Relaxed structures from a DFT study of an O vacancy near the interface of amorphous HfO2 on amorphous In2O3

They can include metastable forms and reference structures, such as a clean host or a free molecule. Learned potentials proposed many of the starting structures, and made any amorphous part.

A reaction's end (H2Hf40In52O157, charge +2), relaxed in r2SCAN:
251
Lattice="11 0 0 0 11 0 0 0 26.2338" pbc="T T T"
O 10.926 9.527 0.043
Hf 5.364 5.55 0.131
Hf 7.745 8.255 0.227
O 5.869 9.541 0.249
O 9.537 7.221 0.29
O 10.993 4.623 0.433
In 9.846 0.255 0.629
O 1.111 0.891 0.557
O 3.806 6.611 0.647
O 7.737 0.917 0.765
In 1.742 5.8 0.762
O 2.741 3.77 0.99
O 2.838 9.742 1.139
In 5.727 0.43 1.379
In 0.789 2.941 1.38
O 3.797 1.369 1.595
In 4.399 8.417 1.554
O 8.698 9.421 1.711
O 9.941 2.005 1.874
O 5.584 4.729 1.933
O 6.571 7.542 1.868
In 7.969 2.866 1.982
In 10.676 8.42 1.972
O 1.458 7.381 2.209
In 2.143 0.221 2.447
O 6.107 2.126 2.652
In 4.21 3.212 2.661
O 8.408 4.777 2.776
O 1.079 4.842 2.903
O 0.201 10.274 3.119
In 6.715 5.899 3.231
O 5.573 10.224 3.187
O 1.381 2.024 3.286
In 7.386 9.114 3.32
O 4.233 7.669 3.546
In 10.2 5.346 3.618
O 9.975 7.463 3.793
In 10.315 1.455 3.893
In 2.392 6.562 3.867
O 8.277 2.048 4.089
O 3.531 4.66 4.203
In 6.323 1.011 4.52
O 2.627 10.668 4.519
O 4.24 2.155 4.605
O 7.185 7.482 4.601
In 1.651 3.655 4.654
O 10.502 3.449 4.793
In 4.194 9.257 4.939
O 7.841 10.424 4.862
O 6.46 4.928 5.149
In 0.801 9.675 5.092
O 2.247 8.139 5.414
In 8.332 3.521 5.589
O 1.299 5.633 5.619
O 10.632 0.487 5.701
O 9.226 5.435 5.678
In 4.843 3.763 5.81
In 9.085 7.468 5.75
In 3.157 1.005 6.117
O 5.056 10.957 6.054
O 6.665 2.405 6.239
In 6.085 6.703 6.272
O 1.761 2.634 6.53
O 10.383 8.916 6.512
In 8.92 10.512 6.596
O 4.684 8.189 6.75
In 10.793 4.827 6.998
O 4.436 5.467 7.133
In 2.573 6.777 7.051
O 7.613 7.742 7.282
O 9.611 3.026 7.449
In 0.229 1.506 7.53
O 4.244 2.47 7.502
O 1.825 10.945 7.548
In 5.923 1.182 7.764
O 7.335 10.561 7.947
O 1.632 5.003 8.17
O 10.161 6.473 8.197
In 5.798 9.136 8.324
O 10.014 0.007 8.423
O 7.395 4.911 8.518
In 2.758 3.374 8.621
In 0.199 9.13 8.626
O 1.696 7.692 8.68
O 4.546 10.848 8.936
In 5.444 5.246 9.039
In 8.301 6.851 9.119
In 8.481 3.288 9.339
O 5.934 7.241 9.293
O 1.317 2.069 9.422
In 2.517 0.226 9.572
O 6.88 1.734 9.57
In 0.654 5.993 9.718
O 9.404 8.708 9.739
In 8.462 10.754 9.93
O 4.077 4.186 10.032
O 10.208 4.384 9.962
O 6.509 9.663 10.44
O 1.224 9.897 10.465
In 5.47 0.53 10.794
O 9.32 1.75 10.754
In 0.159 2.94 11.096
O 3.522 1.076 11.255
O 7.957 6.897 11.317
O 3.627 7.309 11.323
O 7.463 4.032 11.352
H 6.492 4.053 11.378
O 1.648 4.648 11.446
O 0.45 7.105 11.448
In 5.831 7.73 11.358
H 5.603 5.76 11.626
In 9.623 8.194 11.834
In 2.003 8.528 11.845
In 3.68 5.281 11.879
O 8.88 10.209 12.057
In 8.052 2.28 12.405
O 6.557 0.856 12.479
O 0.868 1.733 12.72
O 9.957 3.962 12.869
In 3.021 2.172 12.976
In 8.186 5.4 12.976
In 0.373 5.528 12.99
O 4.429 3.67 13.057
In 10.488 0.026 13.19
O 5.81 8.655 13.2
O 0.178 9.084 13.263
O 9.636 6.849 13.508
O 3.094 9.083 13.521
In 7.221 10.125 13.468
O 9.268 1.584 13.969
O 7.177 3.405 14.068
O 1.511 3.997 14.219
O 4.069 6.057 14.186
O 6.885 5.914 14.517
O 3.637 1.024 14.578
Hf 0.082 2.672 14.642
O 0.91 6.533 14.732
Hf 4.459 8.104 14.744
Hf 5.391 4.33 14.788
O 8.736 9.258 14.8
In 2.226 10.442 14.819
O 0.481 0.56 15.058
Hf 10.492 8.049 15.142
O 6.932 0.396 15.194
Hf 7.942 2.259 15.643
O 9.632 3.688 15.647
Hf 2.469 5.52 15.559
O 6.135 8.376 15.798
O 1.218 8.869 15.759
O 3.592 3.841 15.885
O 3.873 9.783 16.055
Hf 4.917 0.639 16.197
O 5.915 2.657 16.229
O 9.32 6.574 16.296
O 3.345 7.209 16.344
Hf 7.204 6.861 16.384
O 9.16 0.922 16.59
O 0.875 2.44 16.569
O 5.718 5.404 16.637
Hf 8.128 10.153 16.578
O 10.126 9.553 16.999
Hf 9.394 4.778 17.329
Hf 0.097 0.725 17.412
O 1.756 5.064 17.375
Hf 2.284 8.536 17.442
O 8.027 3.268 17.5
O 6.231 10.707 17.471
O 3.684 1.202 17.623
Hf 2.562 3.113 17.646
O 7.863 8.392 17.726
O 1.602 10.435 17.875
Hf 6.232 4.055 17.985
O 7.646 5.668 18.218
O 0.672 7.507 18.164
O 4.39 3.502 18.52
O 10.621 4.458 18.799
Hf 9.935 8.627 18.837
O 8.448 10.406 18.827
O 1.509 1.678 18.927
O 10.108 1.528 19.042
Hf 6.551 9.676 19.139
O 3.199 9.032 19.251
Hf 2.943 0.155 19.399
Hf 1.221 5.831 19.407
O 5.846 7.835 19.428
O 2.13 3.889 19.63
O 3.164 6.268 19.598
O 9.07 7.182 19.904
O 4.978 10.752 19.9
Hf 0.251 2.921 20.137
O 6.137 4.498 20.066
Hf 7.152 6.412 20.248
O 10.507 9.887 20.26
Hf 8.937 0.609 20.434
Hf 4.093 3.674 20.5
O 7.209 1.795 20.586
Hf 4.045 7.643 20.583
O 0.531 7.413 20.696
O 3.666 1.712 20.782
O 7.184 10.229 21.064
O 0.308 4.915 21.193
O 1.942 10.737 21.21
O 9.587 2.491 21.326
O 8.442 5.135 21.307
Hf 5.636 0.777 21.547
O 5.505 6.647 21.616
Hf 7.472 3.478 21.824
Hf 0.865 9.092 21.769
Hf 9.901 6.539 21.865
O 1.087 2.458 21.995
O 3.208 4.727 21.953
O 7.828 7.599 21.993
O 5.384 2.867 22.128
O 2.796 8.01 22.114
O 9.337 0.12 22.367
O 10.03 8.53 22.666
O 4.267 10.904 22.718
Hf 2.487 1.057 22.823
Hf 8.057 9.562 22.887
Hf 1.319 4.444 23.036
O 6.514 4.753 23.238
Hf 10.246 1.773 23.283
O 0.551 6.419 23.298
O 6.785 0.301 23.49
O 8.225 2.719 23.474
Hf 6.642 6.755 23.467
Hf 4.461 4.387 23.558
O 6.219 8.787 23.7
O 0.83 0.569 23.812
O 2.989 2.826 23.797
O 9.06 6.315 23.92
O 1.184 9.006 23.861
O 10.752 3.649 24.019
Hf 2.666 7.305 24.094
O 4.697 6.367 24.2
O 2.553 5.242 24.446
Hf 5.066 10.299 24.538
Hf 10.489 7.888 24.725
O 8.632 9.081 24.822
O 3.165 0.437 24.856
O 3.561 8.921 24.936
O 9.376 1.094 25.014
Hf 7.456 1.771 25.09
In 9.416 4.771 25.338
O 4.957 3.841 25.456
O 5.506 1.142 25.561
O 6.901 6.599 25.591
Hf 1.825 10.101 25.579
O 1.296 7.359 25.651
In 3.525 2.256 25.867
O 7.9 3.552 26.123

A reaction's end (H2Hf40In52O157, charge +2), relaxed in r2SCAN:
251
Lattice="11 0 0 0 11 0 0 0 26.2338" pbc="T T T"
O 10.886 9.496 0.011
Hf 7.722 8.163 0.202
Hf 5.583 5.477 0.316
O 9.529 7.156 0.259
O 5.85 9.477 0.253
O 10.996 4.587 0.414
In 1.818 5.707 0.541
O 3.904 6.459 0.536
In 9.844 0.243 0.621
O 1.073 0.825 0.58
O 7.732 0.891 0.746
O 2.722 3.684 0.997
O 2.807 9.654 1.13
In 5.729 0.34 1.387
In 0.768 2.914 1.415
In 4.351 8.29 1.434
O 3.78 1.266 1.593
O 6.517 7.216 1.669
O 8.668 9.344 1.67
O 9.915 1.993 1.891
In 10.712 8.313 1.89
In 7.923 2.835 2.023
O 5.574 4.602 2.094
O 1.489 7.216 2.088
In 2.13 0.133 2.456
O 6.089 2.011 2.658
In 4.184 3.058 2.693
O 0.983 4.723 2.923
O 8.203 4.645 3.147
O 0.201 10.166 3.071
O 5.616 10.128 3.223
O 1.368 1.928 3.303
In 7.48 9.114 3.324
O 4.275 7.443 3.417
In 6.413 5.948 3.46
In 10.128 5.336 3.609
In 2.358 6.397 3.778
O 9.988 7.454 3.751
In 10.297 1.398 3.911
O 8.252 1.903 4.066
O 3.491 4.471 4.179
In 6.333 0.891 4.546
O 7.113 7.549 4.549
O 2.676 10.501 4.511
O 4.322 1.94 4.662
In 1.563 3.57 4.663
O 10.41 3.395 4.815
In 4.235 8.995 4.874
In 0.776 9.519 5.016
O 7.866 10.354 4.952
O 2.241 7.996 5.29
In 8.211 3.586 5.354
O 6.347 4.965 5.402
O 1.269 5.553 5.576
O 10.722 0.429 5.697
O 9.175 5.464 5.662
In 8.915 7.493 5.688
In 4.764 3.638 5.827
In 3.177 0.82 6.127
O 6.675 2.346 6.202
O 5.09 10.647 6.206
O 1.85 2.54 6.463
O 10.354 8.85 6.486
In 8.999 10.53 6.639
O 4.601 7.852 6.689
In 10.72 4.859 6.938
In 2.581 6.677 6.998
In 5.992 6.251 7.116
O 4.131 5.122 7.248
O 7.53 7.786 7.251
In 0.316 1.543 7.52
O 4.205 2.275 7.545
O 9.684 3.027 7.474
O 1.86 10.871 7.614
In 5.971 1.199 7.79
In 5.755 9.202 7.92
O 7.415 10.662 8.057
O 1.472 4.968 8.161
O 9.997 6.374 8.255
O 10.119 0.035 8.422
In 2.897 3.578 8.505
O 7.245 4.996 8.557
O 1.661 7.643 8.593
In 0.363 9.236 8.578
O 4.675 10.806 9.03
In 8.226 7.031 9.154
O 5.953 7.487 9.207
In 8.687 3.436 9.287
O 1.451 2.156 9.372
In 2.641 0.333 9.577
O 6.612 2.183 9.558
In 0.576 6.061 9.673
O 9.547 8.737 9.742
In 5.947 4.157 9.964
In 8.633 10.73 9.972
O 3.998 4.356 10.146
O 10.27 4.438 10.138
O 1.382 9.93 10.432
O 9.295 1.795 10.634
O 6.738 9.934 10.729
In 5.543 0.661 10.845
In 0.276 2.901 11.057
In 5.819 8.069 11.19
O 3.592 1.194 11.274
O 7.519 4.179 11.322
O 7.88 7.058 11.317
O 3.752 7.337 11.383
O 1.611 4.643 11.501
O 0.528 7.129 11.454
In 9.68 8.229 11.84
In 2.058 8.567 11.841
In 3.507 5.365 11.972
H 5.898 5.778 11.989
O 9.02 10.267 12.065
In 8.159 2.46 12.372
O 6.637 1.069 12.51
O 0.891 1.73 12.724
H 5.726 6.097 12.653
O 9.967 3.941 12.93
In 8.168 5.465 12.947
In 3.033 2.265 12.998
O 4.459 3.77 13.022
In 0.338 5.539 12.991
O 5.838 8.71 13.169
In 10.499 0.015 13.312
O 0.234 9.079 13.275
In 7.247 10.229 13.338
O 9.637 6.865 13.474
O 3.14 9.15 13.498
O 9.281 1.619 13.971
O 7.214 3.48 14.102
O 4.049 6.114 14.143
O 1.555 4.013 14.204
O 6.848 5.98 14.492
O 3.665 1.082 14.567
Hf 0.091 2.715 14.627
Hf 4.504 8.165 14.72
O 8.787 9.341 14.714
Hf 5.418 4.341 14.795
O 0.888 6.529 14.752
In 2.266 10.496 14.805
O 0.519 0.607 15.094
Hf 10.51 8.091 15.149
O 6.939 0.409 15.163
Hf 7.958 2.264 15.625
Hf 2.484 5.561 15.556
O 9.653 3.698 15.661
O 1.254 8.91 15.721
O 6.187 8.435 15.771
O 3.608 3.878 15.873
O 3.907 9.82 16.026
Hf 4.945 0.675 16.184
O 5.921 2.674 16.214
O 9.293 6.582 16.262
O 3.376 7.249 16.321
Hf 7.203 6.884 16.383
Hf 8.128 10.148 16.522
O 9.174 0.914 16.576
O 0.886 2.495 16.573
O 5.73 5.416 16.629
O 10.114 9.489 16.931
Hf 9.393 4.796 17.318
Hf 0.112 0.787 17.406
O 1.782 5.099 17.37
Hf 2.287 8.565 17.412
O 8.032 3.277 17.491
O 6.258 10.753 17.46
O 3.69 1.226 17.607
Hf 2.577 3.15 17.647
O 7.864 8.413 17.708
O 1.58 10.463 17.863
Hf 6.243 4.064 17.984
O 0.681 7.527 18.116
O 7.648 5.683 18.209
O 4.402 3.522 18.524
O 10.633 4.49 18.78
Hf 9.944 8.655 18.819
O 8.486 10.419 18.805
O 1.518 1.717 18.919
O 10.11 1.575 19.037
Hf 6.577 9.71 19.119
O 3.211 9.084 19.195
Hf 2.953 0.193 19.38
Hf 1.227 5.861 19.382
O 5.859 7.873 19.364
O 2.143 3.926 19.63
O 3.163 6.315 19.561
O 9.066 7.222 19.885
O 4.988 10.765 19.898
Hf 0.256 2.956 20.135
O 6.151 4.504 20.059
Hf 7.158 6.435 20.216
O 10.518 9.929 20.241
Hf 8.951 0.628 20.429
Hf 4.109 3.704 20.513
Hf 4.05 7.702 20.516
O 7.221 1.821 20.591
O 0.518 7.449 20.638
O 3.688 1.74 20.761
O 7.203 10.257 21.049
O 0.304 4.935 21.178
O 1.948 10.776 21.193
O 9.596 2.51 21.336
O 8.449 5.153 21.272
Hf 5.642 0.805 21.538
O 5.498 6.677 21.506
Hf 0.867 9.123 21.732
Hf 7.472 3.51 21.828
Hf 9.912 6.552 21.837
O 1.107 2.489 21.984
O 3.211 4.741 21.976
O 7.818 7.606 21.987
O 2.798 8.085 22.039
O 5.389 2.881 22.135
O 9.337 0.14 22.368
O 10.029 8.544 22.633
O 4.268 10.948 22.723
Hf 2.478 1.079 22.825
Hf 8.061 9.574 22.876
Hf 1.331 4.46 23.021
O 6.482 4.798 23.195
O 0.659 6.474 23.209
Hf 10.241 1.801 23.286
Hf 6.512 6.815 23.384
O 6.795 0.34 23.506
O 8.22 2.788 23.51
Hf 4.459 4.408 23.607
O 6.179 8.846 23.632
O 0.818 0.611 23.81
O 3.009 2.832 23.812
O 1.176 9.052 23.816
O 9.213 6.296 23.888
O 10.766 3.672 24.002
O 4.584 6.442 23.968
Hf 2.646 7.324 24.001
O 2.512 5.242 24.509
Hf 5.041 10.314 24.526
Hf 10.489 7.885 24.678
O 8.598 9.027 24.795
O 3.143 0.43 24.868
O 3.549 8.918 24.909
O 9.367 1.131 25.02
Hf 7.442 1.781 25.095
In 9.412 4.767 25.329
O 6.901 6.568 25.43
O 4.991 3.883 25.501
O 5.495 1.133 25.583
O 1.303 7.399 25.605
Hf 1.806 10.074 25.574
In 3.55 2.244 25.873
O 7.845 3.615 26.19

A reaction's end (H2Hf40In52O157, charge +2), relaxed in HSE06:
251
Lattice="11 0 0 0 11 0 0 0 26.2338" pbc="T T T"
Hf 5.359 5.547 0.117
O 10.92 9.526 0.055
O 9.536 7.24 0.334
Hf 7.761 8.237 0.26
O 5.834 9.55 0.29
O 10.999 4.576 0.378
O 1.092 0.904 0.559
In 9.831 0.247 0.668
O 3.797 6.585 0.663
O 7.699 0.956 0.821
In 1.718 5.756 0.788
O 2.738 3.752 0.978
O 2.797 9.776 1.129
In 5.712 0.463 1.425
In 0.76 2.932 1.394
In 4.344 8.433 1.462
O 3.807 1.398 1.618
O 8.711 9.452 1.722
O 9.92 1.972 1.916
O 5.654 4.724 1.904
O 6.616 7.535 1.887
In 7.961 2.86 2.007
In 10.691 8.413 1.989
O 1.437 7.317 2.214
In 2.127 0.232 2.451
In 4.21 3.289 2.632
O 6.08 2.164 2.788
O 1.052 4.736 2.847
O 8.444 4.729 2.837
O 0.252 10.206 3.135
In 6.779 5.893 3.219
O 5.678 10.317 3.239
O 1.327 1.995 3.276
In 7.405 9.113 3.32
O 4.206 7.877 3.474
In 10.254 5.322 3.646
O 10.018 7.423 3.799
In 2.462 6.663 3.86
In 10.348 1.514 3.959
O 8.331 2.072 4.143
O 3.594 4.885 4.087
In 6.483 0.982 4.539
O 2.626 10.714 4.545
O 3.775 2.459 4.626
In 1.773 3.65 4.606
O 7.255 7.483 4.578
O 10.582 3.479 4.872
In 4.235 9.381 4.918
O 7.915 10.388 4.885
In 0.833 9.68 5.105
O 6.441 5.008 5.156
O 2.297 8.158 5.45
In 8.293 3.568 5.602
O 1.322 5.622 5.556
O 10.646 0.472 5.723
O 9.225 5.425 5.67
In 9.14 7.45 5.75
In 4.803 3.876 5.771
O 5.048 0.166 5.963
In 3.104 1.089 6.129
O 6.58 2.494 6.149
In 6.11 6.807 6.243
O 10.431 8.898 6.521
O 1.668 2.688 6.593
In 8.961 10.472 6.628
O 4.864 8.391 6.669
In 10.822 4.726 6.913
In 2.478 6.732 7.027
O 4.419 5.608 7.088
O 7.676 7.78 7.272
O 4.213 2.571 7.458
O 9.552 3.001 7.456
In 0.209 1.502 7.561
O 1.857 10.992 7.567
In 5.899 1.288 7.722
O 7.368 10.688 7.944
O 1.59 4.994 8.15
O 10.136 6.365 8.158
In 5.867 9.223 8.325
O 10.059 10.969 8.448
In 2.713 3.377 8.616
O 7.354 4.955 8.551
In 0.25 9.138 8.644
O 1.665 7.652 8.663
O 4.584 10.913 8.903
In 5.401 5.331 9.001
In 8.314 6.848 9.09
In 8.447 3.319 9.338
O 5.924 7.317 9.268
O 6.757 1.925 9.517
O 1.317 2.058 9.455
In 2.558 0.242 9.575
In 0.588 5.959 9.689
O 9.455 8.678 9.733
O 4.032 4.258 9.962
O 10.19 4.341 9.998
In 8.521 10.712 9.953
O 6.56 9.725 10.404
O 1.314 9.868 10.443
In 5.524 0.613 10.739
O 9.263 1.724 10.729
In 0.141 2.905 11.111
O 3.569 1.085 11.239
O 7.961 6.914 11.296
In 5.846 7.739 11.334
O 7.5 4.048 11.385
H 6.537 4.121 11.361
O 0.464 7.076 11.428
O 3.651 7.286 11.354
O 1.636 4.617 11.453
H 5.61 5.737 11.538
In 3.667 5.252 11.838
In 9.646 8.169 11.824
In 2.02 8.493 11.838
O 8.905 10.171 12.07
O 6.598 0.84 12.443
In 8.059 2.284 12.415
O 0.869 1.713 12.727
O 9.956 3.946 12.884
In 3.033 2.127 12.962
O 4.388 3.666 13.046
In 8.196 5.411 12.964
In 0.382 5.5 12.979
O 5.816 8.657 13.169
In 10.47 10.988 13.248
O 0.184 9.062 13.254
O 9.648 6.832 13.487
O 3.083 9.068 13.518
In 7.223 10.118 13.459
O 9.268 1.567 13.969
O 7.15 3.359 14.076
O 1.488 3.997 14.244
O 4.082 6.039 14.198
O 6.9 5.878 14.502
O 3.632 1 14.575
Hf 0.08 2.656 14.646
O 0.921 6.528 14.702
Hf 4.454 8.083 14.727
Hf 5.384 4.314 14.776
O 8.756 9.258 14.8
In 2.23 10.417 14.824
O 0.494 0.539 15.062
Hf 10.499 8.018 15.122
O 6.931 0.369 15.19
Hf 7.934 2.24 15.646
Hf 2.468 5.503 15.55
O 9.621 3.657 15.655
O 6.133 8.339 15.766
O 1.201 8.861 15.766
O 3.593 3.831 15.885
O 3.871 9.764 16.049
Hf 4.916 0.619 16.2
O 5.91 2.629 16.24
O 9.316 6.547 16.283
O 3.328 7.207 16.326
Hf 7.205 6.84 16.374
O 9.157 0.908 16.594
O 0.869 2.417 16.574
O 5.729 5.378 16.617
Hf 8.136 10.135 16.584
O 10.123 9.559 17.037
Hf 9.384 4.755 17.327
Hf 0.09 0.702 17.422
O 1.756 5.048 17.368
Hf 2.278 8.524 17.442
O 8.015 3.253 17.5
O 6.233 10.684 17.468
O 3.678 1.18 17.621
Hf 2.557 3.095 17.64
O 7.852 8.376 17.715
O 1.599 10.416 17.89
Hf 6.223 4.038 17.977
O 7.638 5.651 18.212
O 0.667 7.492 18.166
O 4.387 3.478 18.52
O 10.617 4.439 18.793
O 8.437 10.382 18.845
O 1.508 1.662 18.93
Hf 9.937 8.611 18.86
O 10.109 1.502 19.057
Hf 6.545 9.662 19.142
O 3.207 9.021 19.245
Hf 2.939 0.139 19.404
Hf 1.214 5.811 19.397
O 5.842 7.825 19.448
O 2.127 3.873 19.62
O 3.145 6.274 19.593
O 9.04 7.179 19.917
O 4.981 10.742 19.908
Hf 0.249 2.902 20.138
O 6.13 4.481 20.062
Hf 7.14 6.394 20.261
O 10.497 9.875 20.281
Hf 8.937 0.584 20.45
Hf 4.093 3.644 20.496
O 7.213 1.779 20.614
Hf 4.032 7.633 20.588
O 0.497 7.405 20.686
O 3.663 1.687 20.795
O 7.178 10.215 21.077
O 0.306 4.896 21.182
O 1.94 10.709 21.221
O 9.595 2.455 21.342
O 8.434 5.119 21.314
Hf 5.64 0.757 21.557
O 5.492 6.639 21.623
Hf 7.463 3.466 21.842
Hf 0.855 9.068 21.783
O 3.209 4.702 21.934
Hf 9.892 6.527 21.875
O 1.09 2.437 21.991
O 7.82 7.575 22.021
O 5.383 2.855 22.125
O 2.777 7.996 22.119
O 9.327 0.097 22.386
O 10.021 8.506 22.682
O 4.268 10.899 22.733
Hf 2.493 1.051 22.816
Hf 8.045 9.545 22.907
Hf 1.32 4.428 23.014
O 6.503 4.749 23.239
Hf 10.239 1.742 23.297
O 0.56 6.407 23.273
O 6.776 0.287 23.514
O 8.222 2.705 23.494
Hf 6.614 6.755 23.48
Hf 4.446 4.38 23.554
O 6.2 8.785 23.709
O 0.837 0.551 23.819
O 2.991 2.817 23.793
O 1.166 8.98 23.883
O 10.754 3.62 23.989
O 9.091 6.285 23.952
Hf 2.638 7.296 24.108
O 4.687 6.358 24.216
O 2.561 5.229 24.404
Hf 5.052 10.296 24.559
Hf 10.48 7.861 24.745
O 8.618 9.046 24.829
O 3.168 0.45 24.859
O 9.36 1.069 25.044
O 3.532 8.922 24.959
Hf 7.45 1.758 25.112
In 9.425 4.701 25.302
O 4.954 3.834 25.449
O 5.505 1.13 25.586
O 6.889 6.608 25.593
Hf 1.79 10.142 25.567
O 1.269 7.288 25.654
In 3.528 2.255 25.871
O 7.914 3.533 26.137

A reaction's end (H2Hf40In52O157, charge +2), relaxed in HSE06:
251
Lattice="11 0 0 0 11 0 0 0 26.2338" pbc="T T T"
O 10.899 9.525 0.048
Hf 7.723 8.197 0.243
Hf 5.468 5.612 0.283
O 9.52 7.219 0.318
O 5.83 9.533 0.256
O 10.989 4.57 0.388
In 9.846 0.269 0.624
O 1.073 0.869 0.582
O 3.797 6.576 0.582
O 7.747 0.898 0.734
In 1.744 5.734 0.694
O 2.709 3.723 1.004
O 2.794 9.717 1.143
In 5.737 0.416 1.373
In 0.761 2.924 1.413
In 4.345 8.386 1.485
O 3.786 1.333 1.595
O 6.44 7.287 1.652
O 8.669 9.387 1.701
O 9.921 1.993 1.903
In 10.704 8.383 1.949
In 7.955 2.881 1.992
O 5.535 4.731 2.066
O 1.457 7.267 2.183
In 2.136 0.188 2.47
O 6.101 2.117 2.602
In 4.192 3.169 2.654
O 0.948 4.746 2.873
O 8.205 4.704 3.141
O 0.247 10.176 3.119
O 5.674 10.248 3.189
O 1.347 1.969 3.312
In 6.443 6.041 3.422
In 7.505 9.241 3.366
O 4.268 7.619 3.474
In 10.144 5.384 3.625
In 2.399 6.524 3.846
O 9.975 7.465 3.762
In 10.29 1.478 3.942
O 8.255 1.996 4.031
O 3.455 4.62 4.151
In 6.328 1.011 4.494
O 7.162 7.628 4.524
O 2.711 10.559 4.505
O 4.286 2.139 4.583
In 1.572 3.646 4.625
O 10.412 3.468 4.824
O 7.917 10.482 4.944
In 4.292 9.117 4.974
In 0.847 9.607 5.074
In 8.155 3.701 5.264
O 6.316 5.107 5.372
O 2.3 8.061 5.405
O 1.224 5.613 5.565
O 10.74 0.473 5.691
O 9.166 5.496 5.696
In 8.937 7.524 5.681
In 4.747 3.78 5.794
In 3.205 0.958 6.048
O 5.126 10.912 6.039
O 6.661 2.488 6.13
O 1.847 2.605 6.424
O 10.386 8.872 6.476
In 9.05 10.563 6.624
O 4.776 8.104 6.771
In 10.715 4.82 6.933
In 2.506 6.672 7.032
In 5.982 6.375 7.093
O 4.127 5.273 7.21
O 7.62 7.792 7.308
In 0.377 1.528 7.522
O 4.25 2.415 7.483
O 9.788 2.98 7.524
O 1.922 10.94 7.514
In 5.982 1.243 7.655
O 7.48 10.762 7.995
O 1.482 4.945 8.158
In 5.954 9.207 8.16
O 10.059 6.323 8.297
O 10.186 10.983 8.429
In 2.907 3.575 8.512
O 7.343 4.91 8.546
O 1.65 7.604 8.647
In 0.317 9.149 8.597
O 4.687 10.86 8.865
In 8.273 6.904 9.16
O 5.987 7.27 9.195
In 8.724 3.342 9.28
O 1.506 2.134 9.382
In 2.665 0.284 9.482
O 6.624 2.15 9.483
In 0.595 5.972 9.725
O 9.545 8.693 9.767
In 5.99 4.131 9.892
In 8.68 10.681 9.965
O 4.045 4.283 10.147
O 10.271 4.356 10.173
O 6.669 9.752 10.328
O 1.442 9.879 10.35
O 9.285 1.723 10.649
In 5.606 0.564 10.675
In 0.317 2.86 11.079
In 5.844 7.926 11.145
O 3.671 1.027 11.19
O 7.895 6.976 11.31
O 7.482 4.094 11.354
O 3.76 7.261 11.368
O 1.594 4.688 11.481
O 0.511 7.121 11.466
In 2.076 8.519 11.746
In 9.659 8.185 11.859
In 3.51 5.293 11.959
H 5.887 5.681 11.985
O 8.864 10.161 12.086
O 6.629 0.905 12.385
In 8.104 2.359 12.356
O 1.05 1.85 12.745
H 5.734 6.004 12.654
In 3.167 2.078 12.883
In 8.19 5.38 12.93
O 4.417 3.698 13.03
O 9.967 3.934 12.965
In 0.336 5.547 13.022
O 5.73 8.727 13.021
O 0.165 9.035 13.308
O 3.058 9.108 13.448
In 7.13 10.15 13.415
O 9.609 6.819 13.487
In 10.181 10.787 13.644
O 9.27 1.602 13.954
O 7.163 3.296 14.108
O 4.016 6.067 14.116
O 1.472 4.13 14.274
O 6.828 5.819 14.446
O 3.7 0.99 14.538
Hf 0.119 2.707 14.563
Hf 4.423 8.109 14.64
O 8.802 9.386 14.715
In 2.221 10.471 14.73
Hf 5.414 4.238 14.789
O 0.884 6.554 14.805
O 0.514 0.607 15.08
O 6.936 0.343 15.178
Hf 10.502 8.002 15.2
O 6.174 8.343 15.515
Hf 2.481 5.521 15.555
Hf 7.968 2.196 15.655
O 9.639 3.597 15.693
O 1.196 8.974 15.755
O 3.602 3.831 15.877
O 3.854 9.778 16.018
Hf 4.927 0.627 16.205
O 5.914 2.607 16.241
O 9.195 6.487 16.23
Hf 7.136 6.829 16.35
O 3.364 7.245 16.277
O 0.938 2.502 16.543
O 9.215 0.803 16.582
O 5.714 5.345 16.615
Hf 8.116 10.062 16.589
O 9.965 9.132 16.973
Hf 9.359 4.745 17.318
Hf 0.15 0.866 17.423
O 1.843 5.08 17.397
Hf 2.338 8.612 17.368
O 8.015 3.219 17.514
O 6.268 10.773 17.489
O 3.637 1.153 17.6
O 7.509 8.379 17.642
Hf 2.602 3.136 17.652
Hf 6.241 4.025 18.001
O 1.432 10.41 17.991
O 0.793 7.492 18.109
O 7.622 5.642 18.22
O 4.422 3.437 18.549
O 10.65 4.492 18.751
O 8.535 10.291 18.82
O 1.519 1.727 18.923
O 10.101 1.587 19.028
Hf 10.157 8.629 18.968
Hf 6.573 9.678 19.133
O 3.228 9.074 19.188
Hf 2.942 0.174 19.423
Hf 1.272 5.847 19.358
O 5.825 7.88 19.489
O 2.16 3.916 19.636
O 3.191 6.294 19.624
O 9.031 7.283 19.863
O 4.985 10.759 19.917
Hf 0.256 2.973 20.137
O 6.136 4.508 20.07
Hf 7.144 6.437 20.238
Hf 8.965 0.598 20.43
O 10.551 9.998 20.356
Hf 4.117 3.691 20.53
O 7.236 1.819 20.606
O 0.46 7.535 20.585
Hf 4.036 7.701 20.579
O 3.679 1.724 20.79
O 7.218 10.261 21.049
O 0.315 4.968 21.149
O 1.983 10.75 21.233
O 9.622 2.486 21.329
O 8.454 5.163 21.272
Hf 5.661 0.795 21.545
O 5.479 6.659 21.573
Hf 7.468 3.515 21.835
Hf 0.882 9.135 21.826
Hf 9.904 6.576 21.856
O 1.127 2.506 21.977
O 3.228 4.733 21.979
O 7.826 7.592 22.011
O 5.4 2.878 22.131
O 2.769 8.074 22.099
O 9.308 0.154 22.385
O 10.021 8.549 22.674
O 4.284 10.964 22.74
Hf 2.516 1.107 22.824
Hf 8.052 9.582 22.898
Hf 1.342 4.487 22.997
O 6.488 4.8 23.207
O 0.662 6.497 23.17
Hf 10.261 1.793 23.273
Hf 6.52 6.818 23.422
O 6.801 0.329 23.513
O 8.24 2.783 23.498
Hf 4.456 4.424 23.624
O 6.169 8.851 23.631
O 0.843 0.589 23.771
O 3.035 2.844 23.824
O 9.233 6.291 23.919
O 1.155 9.031 23.899
O 10.782 3.669 23.968
O 4.615 6.44 24.101
Hf 2.626 7.32 24.086
O 2.525 5.247 24.461
Hf 5.04 10.325 24.549
Hf 10.468 7.892 24.735
O 8.582 9.034 24.817
O 3.156 0.474 24.879
O 3.522 8.957 24.933
O 9.399 1.129 25.011
Hf 7.47 1.774 25.09
In 9.437 4.715 25.286
O 4.977 3.937 25.531
O 6.912 6.596 25.461
O 5.509 1.171 25.569
O 1.246 7.31 25.636
Hf 1.806 10.146 25.591
In 3.569 2.287 25.884
O 7.917 3.571 26.168
